Relaxed structures from a DFT study of Ta(cyclo[CCHCHCHCH]) adsorbed on Si-terminated TaSi2(10-12)

They can include metastable forms and reference structures, such as a clean host or a free molecule. Learned potentials proposed many of the starting structures, and made any amorphous part.

A slab (C5H4Si60Ta28), relaxed in rev-vdW-DF2 with the first 45 atoms held:
97
Lattice="14.3049 0 0 -4.6427 10.6756 0 0 0 25" pbc="T T F"
Si 10.787 1.638 6
Si 6.519 2.264 6.038
Si -0.298 5.197 6
Si 9.74 5.822 6.038
Si 2.923 8.755 6
Si -1.344 9.381 6.038
Si 13.721 0.529 6.488
Si 2.636 4.087 6.488
Si 5.857 7.646 6.488
Ta 8.317 0.564 6.88
Si 4.068 1.101 6.86
Ta 11.538 4.123 6.88
Si 7.289 4.66 6.86
Ta 0.454 7.681 6.88
Si 10.509 8.218 6.86
Ta 0.257 3.004 7.31
Ta 3.478 6.563 7.31
Ta 6.698 10.121 7.31
Ta 1.67 0.107 7.74
Ta 4.891 3.665 7.74
Ta 8.112 7.224 7.74
Si 9.069 3.049 7.759
Si -2.015 6.607 7.759
Si 1.205 10.166 7.759
Si 12.182 1.921 8.132
Si 1.098 5.48 8.132
Si 4.319 9.038 8.132
Si 6.761 2.045 8.581
Si 2.493 2.671 8.62
Si 9.981 5.604 8.581
Si 5.714 6.229 8.62
Si -1.103 9.162 8.581
Si 8.935 9.788 8.62
Si 9.695 0.936 9.069
Si -1.389 4.494 9.069
Si 1.831 8.053 9.069
Si 0.042 1.508 9.442
Si 3.263 5.067 9.442
Si 6.483 8.625 9.442
Ta 4.291 0.971 9.461
Ta 7.512 4.53 9.461
Ta 10.733 8.088 9.461
Ta 10.536 3.411 9.891
Ta -0.548 6.97 9.891
Ta 2.672 10.528 9.891
Ta 11.949 0.541 10.329
Si 5.05 3.437 10.31
Ta 0.868 4.05 10.282
Si 8.261 6.997 10.312
Ta 4.08 7.63 10.313
Si -2.814 10.559 10.309
Si 8.184 2.32 10.703
Si 11.37 5.88 10.706
Si 0.314 9.441 10.716
Si 2.708 2.452 11.241
Si 12.78 3.076 11.171
Si 1.705 6.638 11.171
Si 4.911 10.206 11.175
Si 5.921 6.016 11.266
Si 9.131 9.583 11.268
Si 5.64 1.355 11.726
Si 8.882 4.911 11.717
Si -2.205 8.475 11.716
Ta 0.298 1.415 12.027
Ta 3.519 4.96 12.022
Si -0.753 5.432 11.959
Ta 6.722 8.529 12.034
Si 10.38 1.924 12.223
Si 2.517 9.039 12.216
Ta 3.314 0.23 12.389
Ta 6.553 3.785 12.384
Ta 9.755 7.357 12.399
Ta 7.901 0.914 12.844
Ta 11.187 4.469 12.847
Ta 0.036 7.969 12.842
Si 1.072 3.877 12.92
Si 4.322 7.435 12.946
Si 12.211 0.327 12.961
Si 4.115 2.683 13.232
Si 7.387 6.237 13.232
Si -3.712 9.796 13.232
Si 8.877 3.313 13.633
Si 1.817 6.214 13.596
Si 4.952 9.828 13.586
Si 0.982 10.41 13.628
Si 12.942 2.686 13.75
Si -2.367 6.883 13.702
Ta -0.495 5.35 14.526
C -0.909 3.254 15.501
H 1.338 3.1 15.631
C 0.424 3.622 15.915
C -1.798 4.197 16.15
H 11.422 4.193 16.07
C 0.354 4.783 16.73
C -1.022 5.141 16.877
H 1.198 5.298 17.183
H -1.405 5.975 17.461

A slab (C5H4Si60Ta28), relaxed in rev-vdW-DF2 with the first 45 atoms held:
97
Lattice="14.3049 0 0 -4.6427 10.6756 0 0 0 25" pbc="T T F"
Si 10.787 1.638 6
Si 6.519 2.264 6.038
Si -0.298 5.197 6
Si 9.74 5.822 6.038
Si 2.923 8.755 6
Si -1.344 9.381 6.038
Si 13.721 0.529 6.488
Si 2.636 4.087 6.488
Si 5.857 7.646 6.488
Ta 8.317 0.564 6.88
Si 4.068 1.101 6.86
Ta 11.538 4.123 6.88
Si 7.289 4.66 6.86
Ta 0.454 7.681 6.88
Si 10.509 8.218 6.86
Ta 0.257 3.004 7.31
Ta 3.478 6.563 7.31
Ta 6.698 10.121 7.31
Ta 1.67 0.107 7.74
Ta 4.891 3.665 7.74
Ta 8.112 7.224 7.74
Si 9.069 3.049 7.759
Si -2.015 6.607 7.759
Si 1.205 10.166 7.759
Si 12.182 1.921 8.132
Si 1.098 5.48 8.132
Si 4.319 9.038 8.132
Si 6.761 2.045 8.581
Si 2.493 2.671 8.62
Si 9.981 5.604 8.581
Si 5.714 6.229 8.62
Si -1.103 9.162 8.581
Si 8.935 9.788 8.62
Si 9.695 0.936 9.069
Si -1.389 4.494 9.069
Si 1.831 8.053 9.069
Si 0.042 1.508 9.442
Si 3.263 5.067 9.442
Si 6.483 8.625 9.442
Ta 4.291 0.971 9.461
Ta 7.512 4.53 9.461
Ta 10.733 8.088 9.461
Ta 10.536 3.411 9.891
Ta -0.548 6.97 9.891
Ta 2.672 10.528 9.891
Ta 11.95 0.529 10.316
Si 5.05 3.437 10.307
Ta 0.869 4.054 10.288
Si 8.261 6.998 10.311
Ta 4.082 7.632 10.318
Si -2.809 10.552 10.311
Si 8.181 2.321 10.705
Si 11.381 5.872 10.7
Si 0.307 9.445 10.722
Si 2.708 2.448 11.246
Si 12.768 3.06 11.177
Si 1.711 6.629 11.162
Si 4.916 10.203 11.171
Si 5.925 6.02 11.261
Si 9.135 9.579 11.267
Si 5.638 1.347 11.73
Si 8.87 4.913 11.714
Si -2.191 8.466 11.722
Ta 0.299 1.408 12.025
Ta 3.519 4.959 12.022
Si -0.749 5.441 11.953
Ta 6.728 8.527 12.034
Si 2.524 9.042 12.201
Si 10.406 1.935 12.251
Ta 3.308 0.229 12.397
Ta 6.541 3.788 12.384
Ta 9.766 7.351 12.396
Ta 7.898 0.909 12.845
Ta 0.071 7.934 12.829
Si 12.215 0.347 12.948
Si 1.131 4.011 12.899
Ta 11.149 4.488 12.877
Si 4.338 7.448 12.952
Si 4.122 2.671 13.234
Si 7.381 6.229 13.239
Si -3.696 9.785 13.225
Si -1.251 2.876 13.609
Si 8.85 3.315 13.624
Si 4.975 9.856 13.587
Si 0.99 10.38 13.624
Si -2.363 6.86 13.722
Si 2.037 6.407 13.773
Ta -0.436 5.378 14.509
H 1.907 3.679 15.631
C 1.589 5.908 15.555
C 1.318 4.544 15.934
H 0.482 7.786 16.135
C 0.568 6.704 16.2
C 0.134 4.502 16.719
C -0.335 5.842 16.889
H -0.324 3.61 17.139
H -1.201 6.145 17.471

A slab (C5H4Si60Ta28), relaxed in rev-vdW-DF2 with the first 45 atoms held:
97
Lattice="14.3049 0 0 -4.6427 10.6756 0 0 0 25" pbc="T T F"
Si 10.787 1.638 6
Si 6.519 2.264 6.038
Si -0.298 5.197 6
Si 9.74 5.822 6.038
Si 2.923 8.755 6
Si -1.344 9.381 6.038
Si 13.721 0.529 6.488
Si 2.636 4.087 6.488
Si 5.857 7.646 6.488
Ta 8.317 0.564 6.88
Si 4.068 1.101 6.86
Ta 11.538 4.123 6.88
Si 7.289 4.66 6.86
Ta 0.454 7.681 6.88
Si 10.509 8.218 6.86
Ta 0.257 3.004 7.31
Ta 3.478 6.563 7.31
Ta 6.698 10.121 7.31
Ta 1.67 0.107 7.74
Ta 4.891 3.665 7.74
Ta 8.112 7.224 7.74
Si 9.069 3.049 7.759
Si -2.015 6.607 7.759
Si 1.205 10.166 7.759
Si 12.182 1.921 8.132
Si 1.098 5.48 8.132
Si 4.319 9.038 8.132
Si 6.761 2.045 8.581
Si 2.493 2.671 8.62
Si 9.981 5.604 8.581
Si 5.714 6.229 8.62
Si -1.103 9.162 8.581
Si 8.935 9.788 8.62
Si 9.695 0.936 9.069
Si -1.389 4.494 9.069
Si 1.831 8.053 9.069
Si 0.042 1.508 9.442
Si 3.263 5.067 9.442
Si 6.483 8.625 9.442
Ta 4.291 0.971 9.461
Ta 7.512 4.53 9.461
Ta 10.733 8.088 9.461
Ta 10.536 3.411 9.891
Ta -0.548 6.97 9.891
Ta 2.672 10.528 9.891
Ta 11.953 0.492 10.281
Si 5.041 3.438 10.312
Ta 0.86 4.072 10.313
Si 8.27 7 10.309
Ta 4.086 7.658 10.329
Si -2.813 10.554 10.31
Si 8.15 2.321 10.706
Si 11.398 5.883 10.716
Si 0.321 9.437 10.703
Si 12.789 3.08 11.171
Si 1.691 6.648 11.175
Si 9.15 9.569 11.24
Si 4.916 10.193 11.172
Si 2.701 2.457 11.265
Si 5.91 6.024 11.268
Si 5.662 1.352 11.717
Si 8.88 4.916 11.717
Si -2.224 8.472 11.726
Ta 0.299 1.402 12.022
Si 10.332 1.874 11.959
Ta 3.502 4.971 12.034
Ta 6.74 8.532 12.026
Si -0.703 5.479 12.216
Si 2.517 9.041 12.224
Ta 3.333 0.227 12.384
Ta 6.536 3.798 12.4
Ta 9.756 7.347 12.389
Ta 7.967 0.911 12.849
Ta 11.121 4.411 12.841
Ta 0.037 8.03 12.843
Si 12.157 0.318 12.918
Si 1.104 3.874 12.947
Si 4.35 7.443 12.961
Si 4.166 2.679 13.231
Si 7.373 6.238 13.233
Si -3.749 9.8 13.232
Si 12.902 2.655 13.595
Si 1.725 6.263 13.587
Si -2.239 6.851 13.628
Si 1.015 10.428 13.633
Si 8.719 3.324 13.701
Si 5.084 9.807 13.752
Ta 10.593 1.791 14.526
C 5.548 10.37 15.504
H 7.795 10.216 15.622
C 11.526 0.063 15.911
H 8.219 0.633 16.084
C 9.304 0.637 16.158
C 11.461 1.225 16.725
C 10.085 1.582 16.88
H 12.307 1.74 17.173
H 9.706 2.416 17.466

A slab (C5H4Si60Ta28), relaxed in rev-vdW-DF2 with the first 45 atoms held:
97
Lattice="14.3049 0 0 -4.6427 10.6756 0 0 0 25" pbc="T T F"
Si 10.787 1.638 6
Si 6.519 2.264 6.038
Si -0.298 5.197 6
Si 9.74 5.822 6.038
Si 2.923 8.755 6
Si -1.344 9.381 6.038
Si 13.721 0.529 6.488
Si 2.636 4.087 6.488
Si 5.857 7.646 6.488
Ta 8.317 0.564 6.88
Si 4.068 1.101 6.86
Ta 11.538 4.123 6.88
Si 7.289 4.66 6.86
Ta 0.454 7.681 6.88
Si 10.509 8.218 6.86
Ta 0.257 3.004 7.31
Ta 3.478 6.563 7.31
Ta 6.698 10.121 7.31
Ta 1.67 0.107 7.74
Ta 4.891 3.665 7.74
Ta 8.112 7.224 7.74
Si 9.069 3.049 7.759
Si -2.015 6.607 7.759
Si 1.205 10.166 7.759
Si 12.182 1.921 8.132
Si 1.098 5.48 8.132
Si 4.319 9.038 8.132
Si 6.761 2.045 8.581
Si 2.493 2.671 8.62
Si 9.981 5.604 8.581
Si 5.714 6.229 8.62
Si -1.103 9.162 8.581
Si 8.935 9.788 8.62
Si 9.695 0.936 9.069
Si -1.389 4.494 9.069
Si 1.831 8.053 9.069
Si 0.042 1.508 9.442
Si 3.263 5.067 9.442
Si 6.483 8.625 9.442
Ta 4.291 0.971 9.461
Ta 7.512 4.53 9.461
Ta 10.733 8.088 9.461
Ta 10.536 3.411 9.891
Ta -0.548 6.97 9.891
Ta 2.672 10.528 9.891
Ta 11.954 0.503 10.321
Si 5.057 3.445 10.323
Ta 0.868 4.068 10.297
Si 8.25 7.007 10.321
Ta 4.076 7.633 10.305
Si -2.799 10.566 10.312
Si 8.18 2.327 10.72
Si 11.412 5.879 10.692
Si 0.305 9.44 10.695
Si 12.778 3.071 11.165
Si 1.686 6.632 11.162
Si 9.174 9.567 11.207
Si 4.91 10.226 11.21
Si 2.72 2.467 11.255
Si 5.931 6.035 11.306
Si 5.669 1.366 11.737
Si 8.867 4.926 11.728
Si -2.247 8.502 11.781
Ta 0.321 1.427 12.01
Ta 3.513 4.977 12.033
Ta 6.684 8.515 11.952
Si 2.481 9.034 12.147
Si 10.429 1.884 12.234
Si -0.677 5.482 12.191
Ta 3.325 0.236 12.405
Ta 6.548 3.803 12.415
Ta 9.787 7.338 12.385
Ta 7.958 0.877 12.846
Ta 11.143 4.46 12.831
Ta 0.039 8.032 12.834
Si 1.116 3.843 12.938
Si 4.252 7.461 12.934
Si 12.378 0.264 12.984
Si 4.154 2.678 13.24
Si -3.902 9.807 13.334
Si 7.458 6.282 13.365
Si 12.823 2.678 13.572
Si 8.891 3.266 13.625
Si 1.69 6.217 13.569
Si -2.192 6.824 13.623
Si 1.018 10.417 13.62
Si 4.931 9.608 13.856
Ta 7.986 8.666 14.343
C 5.969 9.279 15.409
H 11.6 0.612 15.739
H 5.792 7.066 15.777
C 6.347 7.99 15.922
C 6.98 10.209 15.881
C 7.954 9.49 16.629
C 7.561 8.122 16.66
H 8.836 9.913 17.105
H 8.098 7.313 17.152
